Relaxed surfaces of Sr2Ag2Al (Immm)

Miller indices refer to the conventional cell with roughly a = 10.0 Å, b = 5.9 Å, c = 4.7 Å. A slab's termination, or an adsorbate's site, needn't be the most stable one. Unless it was free, the lattice is the bulk crystal's, which may come from another functional.

A (110) slab (6 Ag, 3 Al and 6 Sr atoms), relaxed in r2SCAN:
15
Lattice="4.5429 0 0 2.2715 5.7761 0 0 0 28.9148" pbc="T T F"
Sr 2.271 2.539 7.667
Ag 4.543 5 8.204
Al 4.543 0.049 9.27
Ag 2.271 0.898 10.6
Sr 4.543 3.262 10.852
Sr 2.271 5.774 12.891
Ag 2.271 2.443 13.187
Al 4.543 3.231 14.457
Ag 2.271 4.02 15.728
Sr 2.271 0.689 16.024
Sr 4.543 3.201 18.063
Ag 2.271 5.565 18.315
Al 2.271 0.638 19.645
Ag 4.543 1.463 20.711
Sr 2.271 3.924 21.248
